Relaxed structures from a DFT study of one In atom on free-standing pristine monolayer 1H-MoTe2

They can include metastable forms and reference structures, such as a clean host or a free molecule. Learned potentials proposed many of the starting structures, and made any amorphous part.

A slab (InMo21Te42, net moment 1 μB), relaxed in r2SCAN+rVV10:
64
Lattice="15.928 3.0653 0 -10.6187 12.2614 0 0 0 18" pbc="T T F"
Te 5.316 1.029 6.039
Te -3.541 4.087 6.043
Te -0.009 4.088 6.048
Te 3.543 4.088 6.048
Te 7.079 4.087 6.046
Te 10.617 4.089 6.047
Te 14.146 4.093 6.038
Te -5.313 7.149 6.048
Te 1.765 7.147 6.044
Te -1.776 7.159 6.045
Te 5.309 7.154 6.043
Te 8.846 7.152 6.047
Te -3.538 10.225 6.047
Te 0.004 10.219 6.044
Te 3.541 10.212 6.048
Te 7.078 10.207 6.038
Te -1.773 13.284 6.044
Te 1.765 13.288 6.047
Te 1.766 1.026 6.084
Te -7.078 10.217 6.084
Te 5.304 13.282 6.085
Mo 7.077 2.043 7.844
Mo 10.609 2.042 7.839
Mo -0.05 2.056 7.849
Mo 3.582 2.055 7.849
Mo -1.776 5.118 7.839
Mo 1.766 5.104 7.841
Mo 5.311 5.117 7.839
Mo 8.847 5.11 7.839
Mo 12.388 5.112 7.845
Mo -3.546 8.18 7.842
Mo -0.002 8.174 7.837
Mo 3.533 8.167 7.839
Mo 7.076 8.175 7.844
Mo 10.623 8.169 7.839
Mo -1.764 11.24 7.839
Mo 1.773 11.241 7.841
Mo 5.322 11.193 7.849
Mo 8.834 11.194 7.849
Mo -5.278 11.275 7.849
Mo 3.503 14.34 7.849
Mo -8.85 11.241 7.871
Te 1.767 1.071 9.617
Te -3.542 4.091 9.637
Te -0.015 4.104 9.637
Te 3.548 4.103 9.636
Te 7.081 4.093 9.633
Te 10.611 4.088 9.632
Te -5.303 7.136 9.636
Te 1.763 7.149 9.633
Te 8.851 7.148 9.632
Te -1.773 7.16 9.633
Te 5.305 7.151 9.636
Te -7.039 10.194 9.616
Te -3.522 10.222 9.637
Te 0.004 10.216 9.633
Te 3.531 10.199 9.636
Te -1.769 13.283 9.636
Te 1.749 13.285 9.636
Te 5.265 13.26 9.615
Te 5.33 1.037 9.659
Te 14.132 4.101 9.659
Te 7.078 10.191 9.659
In -8.853 11.239 11.962

A slab (InMo21Te42, net moment 1 μB), relaxed in r2SCAN+rVV10:
64
Lattice="15.928 3.0653 0 -10.6187 12.2614 0 0 0 18" pbc="T T F"
Te 1.771 1.034 6.031
Te -0.002 4.113 6.001
Te 3.541 4.091 6.017
Te 7.072 4.086 6.015
Te 10.606 4.08 6.024
Te 14.152 4.096 6.032
Te -5.311 7.151 6.024
Te -1.774 7.152 6.014
Te 1.771 7.155 6.013
Te 5.31 7.164 6.021
Te 8.848 7.152 6.012
Te 12.384 7.153 6.014
Te -7.034 10.202 5.976
Te -3.528 10.216 6.012
Te 0.003 10.213 6.023
Te 3.538 10.225 6.007
Te 7.08 10.226 6.008
Te -5.308 13.275 6.02
Te -1.786 13.28 6.013
Te 1.72 13.265 5.977
Te 5.309 13.325 6.08
Mo 7.073 2.041 7.813
Mo -0.003 2.111 7.812
Mo 3.562 2.056 7.813
Mo -1.769 5.112 7.813
Mo 1.764 5.115 7.813
Mo 5.308 5.115 7.811
Mo 8.835 5.111 7.812
Mo 12.363 5.123 7.813
Mo -7.086 8.189 7.813
Mo -3.535 8.179 7.812
Mo -0.001 8.164 7.811
Mo 3.53 8.188 7.811
Mo 7.091 8.187 7.81
Mo 10.617 8.169 7.811
Mo -8.704 11.231 7.81
Mo -5.299 11.219 7.815
Mo -1.77 11.24 7.813
Mo 5.308 11.199 7.81
Mo 1.775 11.25 7.813
Mo -0.018 14.283 7.815
Mo 3.393 14.292 7.81
Te 5.309 13.32 9.508
Te 1.772 1.039 9.583
Te -0.002 4.119 9.625
Te 3.545 4.099 9.606
Te 7.071 4.088 9.607
Te 10.598 4.082 9.601
Te 14.151 4.1 9.582
Te -5.311 7.151 9.599
Te -1.773 7.154 9.609
Te 1.771 7.157 9.609
Te 5.311 7.164 9.598
Te 8.847 7.152 9.609
Te 12.38 7.16 9.61
Te -3.527 10.214 9.613
Te 0.003 10.211 9.6
Te 3.535 10.218 9.614
Te 7.082 10.218 9.613
Te -5.301 13.276 9.607
Te -1.785 13.279 9.613
Te -7.034 10.199 9.652
Te 1.719 13.263 9.65
In 5.309 15.18 12.024

A slab (InMo21Te42, net moment 1 μB), relaxed in r2SCAN+rVV10:
64
Lattice="15.928 3.0653 0 -10.6187 12.2614 0 0 0 18" pbc="T T F"
Te -0.015 4.144 6.035
Te 3.532 4.106 6.049
Te 14.128 4.13 6.037
Te -1.77 7.199 6.044
Te 8.846 7.181 6.048
Te -7.027 10.216 6.031
Te 3.553 10.254 6.049
Te -1.779 13.315 6.044
Te 1.752 13.316 6.042
Te 1.729 1.028 6.134
Te 5.302 1.044 6.055
Te -3.535 4.124 6.055
Te 7.068 4.11 6.06
Te 10.61 4.117 6.061
Te -5.301 7.172 6.06
Te 1.772 7.178 6.061
Te 5.311 7.185 6.056
Te 7.089 10.25 6.061
Te -3.527 10.257 6.061
Te 0.015 10.255 6.057
Te 5.315 13.345 6.119
Mo 10.601 2.057 7.848
Mo 5.293 5.14 7.849
Mo 8.838 5.146 7.848
Mo -1.764 5.171 7.849
Mo -0.004 8.208 7.847
Mo 3.541 8.212 7.849
Mo 10.619 8.191 7.848
Mo -1.754 11.283 7.848
Mo 3.571 2.087 7.858
Mo 7.074 2.058 7.854
Mo -0.111 2.152 7.857
Mo 1.763 5.121 7.851
Mo 12.383 5.149 7.852
Mo -7.063 8.191 7.861
Mo -3.532 8.21 7.852
Mo 7.088 8.203 7.854
Mo -8.716 11.176 7.88
Mo 5.317 11.237 7.858
Mo -5.297 11.272 7.861
Mo 1.789 11.281 7.851
Mo 3.448 14.386 7.857
Te 1.73 1.069 9.575
Te -3.536 4.127 9.642
Te 7.071 4.117 9.637
Te 10.605 4.117 9.635
Te -5.29 7.158 9.645
Te 1.77 7.18 9.636
Te 5.308 7.182 9.643
Te 8.851 7.176 9.649
Te -3.509 10.254 9.644
Te 0.015 10.252 9.64
Te 5.277 13.324 9.594
Te 5.315 1.053 9.663
Te 3.538 4.121 9.654
Te 14.114 4.138 9.677
Te -0.019 4.157 9.669
Te -1.767 7.2 9.653
Te -6.985 10.193 9.702
Te 3.542 10.242 9.654
Te 7.088 10.234 9.657
Te -1.775 13.314 9.655
Te 1.737 13.313 9.66
In -8.914 11.331 11.969

A slab (InMo21Te42, net moment 1 μB), relaxed in r2SCAN+rVV10:
64
Lattice="15.928 3.0653 0 -10.6187 12.2614 0 0 0 18" pbc="T T F"
Te 5.298 13.28 5.744
Te 1.77 0.994 5.796
Te -3.542 4.095 5.81
Te -0.002 4.079 5.832
Te 3.538 4.08 5.815
Te 7.081 4.082 5.816
Te 10.621 4.095 5.821
Te 14.149 4.093 5.76
Te 5.31 7.148 5.824
Te -5.32 7.164 5.833
Te -1.769 7.159 5.814
Te 1.769 7.154 5.813
Te 8.847 7.153 5.809
Te -7.099 10.232 5.789
Te -3.54 10.222 5.817
Te 0.012 10.226 5.832
Te 3.553 10.225 5.797
Te 7.073 10.212 5.765
Te -5.31 13.278 5.828
Te -1.766 13.284 5.813
Te 1.78 13.295 5.796
Mo 3.585 14.346 7.549
Mo -0.012 1.986 7.595
Mo 3.519 2.029 7.608
Mo 7.088 2.043 7.615
Mo -1.784 5.116 7.611
Mo 1.78 5.112 7.613
Mo 5.312 5.094 7.613
Mo 8.842 5.118 7.612
Mo 12.417 5.11 7.601
Mo -3.533 8.186 7.615
Mo 0.003 8.169 7.615
Mo 3.539 8.185 7.602
Mo 7.086 8.203 7.602
Mo 10.611 8.164 7.61
Mo -8.908 11.192 7.562
Mo -5.332 11.222 7.609
Mo -1.776 11.249 7.616
Mo 1.805 11.262 7.608
Mo 5.365 11.268 7.551
Mo 8.789 11.268 7.596
Mo 0.011 14.304 7.601
Te 1.74 0.965 9.392
Te -0.002 4.061 9.384
Te 3.534 4.075 9.41
Te 7.082 4.085 9.414
Te 10.63 4.092 9.394
Te 14.176 4.057 9.419
Te 12.388 7.149 9.407
Te -5.336 7.169 9.384
Te -1.77 7.156 9.414
Te 1.778 7.161 9.41
Te 5.312 7.159 9.394
Te 8.841 7.163 9.408
Te -7.14 10.217 9.404
Te -3.549 10.222 9.413
Te 0.021 10.231 9.398
Te 3.589 10.255 9.388
Te 7.056 10.253 9.418
Te -5.316 13.276 9.401
Te -1.753 13.288 9.412
Te 1.827 13.311 9.387
In 5.29 13.275 9.687
Te 5.218 13.24 12.256

A slab (InMo21Te42, net moment 1 μB), relaxed in r2SCAN+rVV10:
64
Lattice="15.928 3.0653 0 -10.6187 12.2614 0 0 0 18" pbc="T T F"
Te 5.643 13.015 7.013
Te -3.542 4.308 7.1
Te -1.927 13.176 7.095
Te 1.795 1.002 7.2
Te 3.55 4.083 7.212
Te 7.1 4.051 7.203
Te 0.022 4.156 7.2
Te 14.106 4.367 7.163
Te 5.346 7.118 7.206
Te 8.907 7.103 7.195
Te -5.287 7.179 7.19
Te -1.728 7.196 7.191
Te 1.808 7.176 7.197
Te 7.202 10.092 7.163
Te -6.966 10.192 7.177
Te -3.531 10.178 7.181
Te -0.044 10.187 7.154
Te 3.589 10.222 7.238
Te 1.671 13.169 7.237
Te -5.33 13.27 7.197
Te 10.677 4.026 7.268
Mo 3.538 2.025 8.999
Mo 7.059 1.998 8.999
Mo 0.089 2.135 8.999
Mo 12.587 2.945 8.999
Mo 5.342 5.075 8.999
Mo 8.86 5.08 8.998
Mo -1.782 5.186 8.999
Mo 1.788 5.151 8.999
Mo 12.395 5.538 8.999
Mo 7.155 8.104 8.999
Mo -7.04 8.157 8.999
Mo -3.514 8.169 8.999
Mo 0.024 8.199 8.999
Mo 3.584 8.154 8.999
Mo 10.637 8.223 8.999
Mo 1.683 11.086 8.999
Mo 5.512 11.082 8.999
Mo -8.662 11.189 9
Mo -5.249 11.222 8.999
Mo -1.808 11.205 8.999
Mo -0.32 14.035 8.999
In 4.482 14.489 9.001
Te 10.676 4.026 10.729
Te 1.795 1.003 10.799
Te 3.55 4.083 10.786
Te 7.1 4.051 10.794
Te 0.022 4.156 10.799
Te 14.105 4.368 10.836
Te 5.346 7.118 10.792
Te 8.907 7.102 10.802
Te -5.287 7.178 10.808
Te -1.728 7.196 10.807
Te 1.808 7.176 10.801
Te 7.203 10.092 10.835
Te -6.966 10.192 10.822
Te -3.531 10.178 10.817
Te -0.044 10.187 10.844
Te 3.588 10.222 10.76
Te 1.671 13.169 10.761
Te -5.33 13.27 10.801
Te -3.542 4.307 10.898
Te -1.926 13.176 10.903
Te 5.644 13.014 10.987

A slab (InMo21Te42, net moment 1 μB), relaxed in r2SCAN+rVV10:
64
Lattice="15.928 3.0653 0 -10.6187 12.2614 0 0 0 18" pbc="T T F"
Te 5.225 13.201 5.744
In 5.292 13.278 8.313
Te 1.738 0.972 8.601
Te -0.002 4.061 8.617
Te 3.535 4.076 8.591
Te 7.083 4.087 8.585
Te 10.631 4.093 8.603
Te 14.181 4.058 8.577
Te -5.336 7.17 8.613
Te -1.771 7.156 8.585
Te 1.778 7.161 8.591
Te 5.311 7.159 8.607
Te 8.84 7.165 8.59
Te 12.389 7.15 8.592
Te -7.144 10.223 8.601
Te -3.551 10.223 8.586
Te 0.019 10.231 8.603
Te 3.585 10.252 8.61
Te 7.052 10.252 8.584
Te -5.317 13.278 8.598
Te -1.753 13.288 8.587
Te 1.831 13.311 8.616
Mo -0.01 1.983 10.406
Mo 3.515 2.03 10.392
Mo 7.089 2.045 10.383
Mo 10.63 2.045 10.396
Mo -1.784 5.117 10.388
Mo 1.781 5.113 10.388
Mo 5.313 5.094 10.387
Mo 8.844 5.12 10.386
Mo 12.42 5.108 10.396
Mo -3.534 8.186 10.384
Mo 0.002 8.168 10.386
Mo 3.537 8.186 10.399
Mo 7.086 8.2 10.398
Mo 10.611 8.165 10.388
Mo -8.919 11.211 10.437
Mo -5.332 11.226 10.391
Mo -1.777 11.249 10.383
Mo 1.805 11.259 10.393
Mo 8.791 11.266 10.402
Mo 3.598 14.35 10.447
Mo 5.353 11.258 10.452
Te 1.771 0.998 12.209
Te -3.542 4.094 12.188
Te -0.003 4.079 12.167
Te 3.539 4.081 12.185
Te 7.083 4.084 12.183
Te 10.623 4.095 12.176
Te 14.149 4.091 12.239
Te 5.31 7.148 12.177
Te -5.32 7.165 12.166
Te -1.771 7.159 12.186
Te 1.767 7.154 12.188
Te 8.848 7.153 12.19
Te -7.103 10.233 12.205
Te -3.542 10.223 12.182
Te 0.01 10.226 12.168
Te 3.547 10.221 12.209
Te 7.075 10.211 12.235
Te -5.31 13.28 12.172
Te -1.765 13.285 12.184
Te 1.785 13.297 12.198
Te 5.299 13.278 12.256

A slab (InMo21Te42, net moment 1 μB), relaxed in r2SCAN+rVV10:
64
Lattice="15.928 3.0653 0 -10.6187 12.2614 0 0 0 18" pbc="T T F"
Te 1.723 1.449 7.004
Te -5.121 7.03 7.103
Te 3.366 10.148 7.094
Te 5.306 1.09 7.205
Te -3.498 4.052 7.193
Te 7.09 4.149 7.206
Te 10.627 4.092 7.206
Te 14.203 4.09 7.235
Te -0.029 4.236 7.162
Te 3.583 4.232 7.189
Te -1.731 7.186 7.185
Te 1.76 7.182 7.193
Te 5.321 7.236 7.187
Te 8.87 7.183 7.214
Te -6.87 10.048 7.162
Te -3.511 10.211 7.19
Te -0.055 10.235 7.19
Te 5.151 13.235 7.234
Te -1.808 13.315 7.207
Te 1.679 13.252 7.166
Te 7.071 10.301 7.27
Mo 10.594 2.041 9
Mo 7.06 2.105 9
Mo 3.588 2.246 9
Mo -0.023 2.277 9
Mo 8.873 5.139 9
Mo 12.407 5.103 9
Mo -1.774 5.164 9
Mo 1.758 5.17 9
Mo 5.341 5.23 9
Mo -6.701 7.978 9
Mo -3.491 8.141 9
Mo 0.005 8.207 9
Mo 3.512 8.198 9
Mo 7.081 8.201 9
Mo 10.695 8.152 9
Mo 4.92 11.089 9
Mo 1.707 11.207 9
Mo -5.198 11.293 9
Mo -1.792 11.253 9
In -8.227 11.974 9
Mo 7.075 12.499 9
Mo 3.357 14.284 9
Te 7.071 10.301 10.73
Te 5.306 1.09 10.794
Te -3.498 4.051 10.807
Te 7.09 4.149 10.794
Te 10.627 4.092 10.794
Te 14.203 4.09 10.765
Te -0.029 4.236 10.838
Te 3.584 4.232 10.811
Te -1.731 7.186 10.815
Te 1.76 7.182 10.807
Te 5.321 7.236 10.813
Te 8.87 7.183 10.786
Te -6.87 10.048 10.838
Te -3.511 10.211 10.81
Te -0.056 10.235 10.81
Te 5.15 13.235 10.766
Te -1.808 13.315 10.793
Te 1.679 13.252 10.834
Te -5.121 7.03 10.897
Te 3.366 10.148 10.906
Te 1.723 1.449 10.996

A slab (InMo21Te42, net moment 1 μB), relaxed in r2SCAN+rVV10:
64
Lattice="15.928 3.0653 0 -10.6187 12.2614 0 0 0 18" pbc="T T F"
Te 1.707 0.953 5.744
In 1.751 1.014 8.312
Te 5.246 1.026 8.602
Te 3.508 4.037 8.602
Te -3.527 4.092 8.604
Te 0.022 4.058 8.578
Te 7.072 4.082 8.598
Te 10.635 4.092 8.589
Te 14.219 4.115 8.617
Te -1.77 7.149 8.594
Te 1.768 7.126 8.618
Te 5.304 7.141 8.592
Te -5.318 7.164 8.592
Te 8.853 7.152 8.587
Te -3.566 10.234 8.613
Te -0.001 10.221 8.587
Te 3.547 10.226 8.592
Te 7.081 10.223 8.607
Te -7.105 10.251 8.585
Te -1.781 13.288 8.588
Te 1.789 13.296 8.602
Te 5.355 13.317 8.61
Mo 3.469 2.014 10.437
Mo 7.058 2.031 10.391
Mo 0.059 2.088 10.448
Mo 10.613 2.052 10.384
Mo 1.759 5.048 10.407
Mo -1.739 5.107 10.398
Mo 5.286 5.095 10.393
Mo 8.858 5.109 10.385
Mo 12.401 5.111 10.398
Mo -7.073 8.199 10.399
Mo -3.548 8.166 10.39
Mo -0.014 8.181 10.389
Mo 3.549 8.177 10.389
Mo 7.082 8.16 10.388
Mo 10.614 8.184 10.388
Mo 1.772 11.235 10.386
Mo -5.365 11.264 10.402
Mo -1.765 11.25 10.385
Mo 5.307 11.25 10.4
Mo 3.574 14.324 10.393
Mo -8.804 11.26 10.451
Te 5.286 1.036 12.205
Te -3.536 4.095 12.179
Te -0.01 4.09 12.239
Te 3.54 4.063 12.209
Te 7.079 4.084 12.174
Te 10.623 4.088 12.186
Te 14.174 4.101 12.199
Te 1.767 7.144 12.169
Te 5.309 7.146 12.186
Te 8.853 7.149 12.185
Te -5.311 7.153 12.191
Te -1.773 7.16 12.189
Te -7.084 10.211 12.234
Te -3.55 10.23 12.168
Te -0.001 10.224 12.186
Te 3.537 10.219 12.188
Te 7.079 10.213 12.178
Te -1.771 13.288 12.183
Te 1.78 13.292 12.17
Te 5.318 13.286 12.209
Te 1.76 1.016 12.257

A slab (InMo21Te42, net moment 1 μB), relaxed in r2SCAN+rVV10:
64
Lattice="15.928 3.0653 0 -10.6187 12.2614 0 0 0 18" pbc="T T F"
Te -3.512 4.235 5.89
Te 14.263 4.294 5.903
Te 1.65 13.098 5.894
Te -1.889 13.186 5.884
Te 1.783 1.013 5.996
Te 3.582 4.086 6.008
Te 7.143 4.053 5.991
Te 0.053 4.18 5.994
Te 5.37 7.147 6.037
Te 8.908 7.11 5.992
Te -1.746 7.18 5.986
Te 1.825 7.173 6.001
Te -7.117 10.193 5.983
Te -3.576 10.177 5.984
Te -0.045 10.163 5.981
Te 3.578 10.211 5.998
Te 7.104 10.215 5.986
Te -5.331 13.247 6.032
Te 10.799 3.985 6.062
Te -5.341 7.17 6.053
Te 4.959 13.487 6.671
Mo 12.902 2.769 7.707
Mo 12.559 5.403 7.747
Mo -0.167 14.01 7.741
Mo 3.523 2.045 7.805
Mo 7.112 2.003 7.787
Mo 0.103 2.155 7.791
Mo 1.825 5.148 7.805
Mo 5.375 5.07 7.799
Mo 8.933 5.059 7.769
Mo -1.768 5.159 7.787
Mo 10.663 8.142 7.794
Mo -3.51 8.172 7.801
Mo 0.019 8.162 7.799
Mo 3.575 8.188 7.808
Mo 7.174 8.168 7.809
Mo 1.736 11.109 7.785
Mo -5.322 11.171 7.808
Mo -1.819 11.217 7.781
Mo 8.792 11.266 7.84
Mo 5.376 11.069 7.855
Mo -8.687 11.292 7.863
Te 10.828 3.964 9.427
Te 3.587 4.09 9.601
Te 7.17 4.051 9.579
Te 0.034 4.168 9.596
Te 14.265 4.166 9.59
Te -5.306 7.143 9.573
Te 5.371 7.136 9.576
Te 8.927 7.075 9.59
Te -1.742 7.169 9.607
Te 1.816 7.173 9.61
Te -3.546 10.185 9.608
Te -0.044 10.185 9.598
Te 3.544 10.221 9.647
Te 1.756 13.158 9.593
Te -5.311 13.26 9.57
Te 1.768 1.042 9.657
Te -3.494 4.181 9.664
Te -7.04 10.195 9.701
Te 7.134 10.155 9.693
Te -1.837 13.199 9.655
In 5.578 13.122 9.82
Te 4.538 13.724 12.116

A slab (InMo21Te42, net moment 1 μB), relaxed in r2SCAN+rVV10:
64
Lattice="15.928 3.0653 0 -10.6187 12.2614 0 0 0 18" pbc="T T F"
Te -8.849 12.391 5.886
In 1.781 1.338 8.178
Te 0.006 4.135 8.298
Te 14.147 4.077 8.342
Te 3.572 4.168 8.306
Te -5.198 7.138 8.343
Te 3.44 10.213 8.334
Te 5.309 1.027 8.353
Te -3.513 4.1 8.428
Te 10.598 4.129 8.398
Te 7.067 4.151 8.422
Te -1.733 7.165 8.39
Te 1.781 7.162 8.425
Te 5.342 7.261 8.408
Te 8.839 7.251 8.419
Te -3.485 10.198 8.401
Te -0.023 10.236 8.391
Te -6.959 10.271 8.407
Te -1.806 13.315 8.389
Te 1.688 13.274 8.402
Te 5.192 13.338 8.409
Te 7.086 10.463 8.571
Mo -0.121 2.159 10.136
Mo 3.659 2.188 10.145
Mo 7.055 2.07 10.191
Mo 10.563 2.074 10.193
Mo 1.78 5.049 10.159
Mo -1.699 5.134 10.19
Mo 12.4 5.096 10.193
Mo 5.273 5.197 10.19
Mo 8.854 5.187 10.199
Mo -3.49 8.145 10.217
Mo -0.007 8.203 10.197
Mo 3.551 8.231 10.204
Mo 10.642 8.225 10.211
Mo 7.085 8.275 10.229
Mo 1.73 11.219 10.211
Mo -5.174 11.278 10.214
Mo -1.764 11.264 10.2
Mo 3.395 14.34 10.208
Mo -6.735 8.18 10.257
Mo 4.974 11.242 10.251
Mo 7.083 12.856 10.292
Te 1.773 0.618 11.329
Te 1.776 7.119 11.946
Te 7.083 10.428 11.937
Te 5.301 1.06 12.001
Te -3.492 4.089 11.966
Te 0.045 4.069 12.015
Te 3.535 4.113 12.013
Te 7.059 4.145 11.962
Te 10.603 4.127 11.99
Te 14.164 4.106 12.002
Te -1.711 7.143 12.014
Te 5.321 7.227 12.007
Te 8.851 7.227 12.007
Te -3.465 10.208 12.018
Te -0.031 10.226 12.013
Te -1.81 13.322 11.997
Te 1.667 13.285 12.005
Te -5.16 7.1 12.114
Te -6.854 10.208 12.104
Te 3.402 10.17 12.108
Te 5.082 13.273 12.096
